Relaxed structures: Na2CuTiS4

The amount of Cl in Na2CuTiS4 was varied, by putting it in place of one S atom (next to 3 Ti) in cells of 32 and 8 atoms. In each cell the atoms and the lattice relaxed.

Na2CuTiS4 (P-6m2), relaxed in r2SCAN+rVV10 (VASP):
{"group": "P-6m2", "cell": {"a": 4.036, "c": 11.488}, "sites": [["Cu", "1b", 0, 0, 0.5], ["Na", "2h", "1/3", "2/3", 0.3201], ["S", "1c", "1/3", "2/3", 0], ["S", "1f", "2/3", "1/3", 0.5], ["S", "2g", 0, 0, 0.1991], ["Ti", "1a", 0, 0, 0]]}

Na2CuTiS4 (P-6m2), relaxed in PBE (CP2K):
{"group": "P-6m2", "cell": {"a": 4.077, "c": 12.061}, "sites": [["Cu", "1b", 0, 0, 0.5], ["Na", "2h", "1/3", "2/3", 0.3126], ["S", "1c", "1/3", "2/3", 0], ["S", "1f", "2/3", "1/3", 0.5], ["S", "2g", 0, 0, 0.1906], ["Ti", "1a", 0, 0, 0]]}

Cl substituting for S (next to 3 Ti) in Na2CuTiS4 (P-6m2), 6.25% Cl, relaxed in r2SCAN (our DFT code):
{"group": "P-6m2", "cell": {"a": 8.141, "c": 11.654}, "sites": [["Cl", "1a", 0, 0, 0], ["Cu", "1d", "1/3", "2/3", 0.5], ["Cu", "3k", 0.3335, 0.1667, 0.5], ["Na", "2g", 0, 0, 0.3194], ["Na", "6n", 0.5013, 0.0026, 0.3136], ["S", "1f", "2/3", "1/3", 0.5], ["S", "2h", "1/3", "2/3", 0.1958], ["S", "3j", 0.5006, 0.0013, 0], ["S", "3k", 0.1666, 0.3332, 0.5], ["S", "6n", 0.3281, 0.1641, 0.1948], ["Ti", "1c", "1/3", "2/3", 0], ["Ti", "3j", 0.341, 0.1705, 0]]}

Cl substituting for S (next to 3 Ti) in Na2CuTiS4 (P-6m2), 6.25% Cl, relaxed in PBEsol (our DFT code):
{"group": "P-6m2", "cell": {"a": 8.032, "c": 11.698}, "sites": [["Cl", "1a", 0, 0, 0], ["Cu", "1d", "1/3", "2/3", 0.5], ["Cu", "3k", 0.3331, 0.1665, 0.5], ["Na", "2g", 0, 0, 0.3173], ["Na", "6n", 0.501, 0.002, 0.317], ["S", "1f", "2/3", "1/3", 0.5], ["S", "2h", "1/3", "2/3", 0.1944], ["S", "3j", 0.5003, 0.0005, 0], ["S", "3k", 0.1666, 0.3332, 0.5], ["S", "6n", 0.3334, 0.1667, 0.1933], ["Ti", "1c", "1/3", "2/3", 0], ["Ti", "3j", 0.3388, 0.1694, 0]]}

Cl substituting for S (next to 3 Ti) in Na2CuTiS4 (P-6m2), 25% Cl, relaxed in r2SCAN (our DFT code):
8
Lattice="4.112 0 0 -2.056 3.5611 0 0 0 11.5813" pbc="T T T"
Ti 0 0 0
Cl 0 2.374 0
S 0 0 2.245
Na 0 2.374 3.658
Cu 0 0 5.791
S 2.056 1.187 5.791
Na 0 2.374 7.923
S 0 0 9.336

Cl substituting for S (next to 3 Ti) in Na2CuTiS4 (P-6m2), 25% Cl, relaxed in PBEsol (our DFT code):
8
Lattice="4.0583 0 0 -2.0291 3.5146 0 0 0 11.6222" pbc="T T T"
Ti 0 0 0
Cl 0 2.343 0
S 0 0 2.24
Na 0 2.343 3.672
Cu 0 0 5.811
S 2.029 1.172 5.811
Na 0 2.343 7.95
S 0 0 9.383

Cl substituting for S (next to 3 Ti) in Na2CuTiS4 (P-6m2), 25% Cl, relaxed in r2SCAN+rVV10 (VASP):
8
Lattice="4.0981 0 0 -2.0491 3.5491 0 0 0 11.3838" pbc="T T T"
Ti 0 0 0
Cl 0 2.366 0
S 0 0 2.246
Na 0 2.366 3.634
Cu 0 0 5.692
S 2.049 1.183 5.692
Na 0 2.366 7.75
S 0 0 9.138
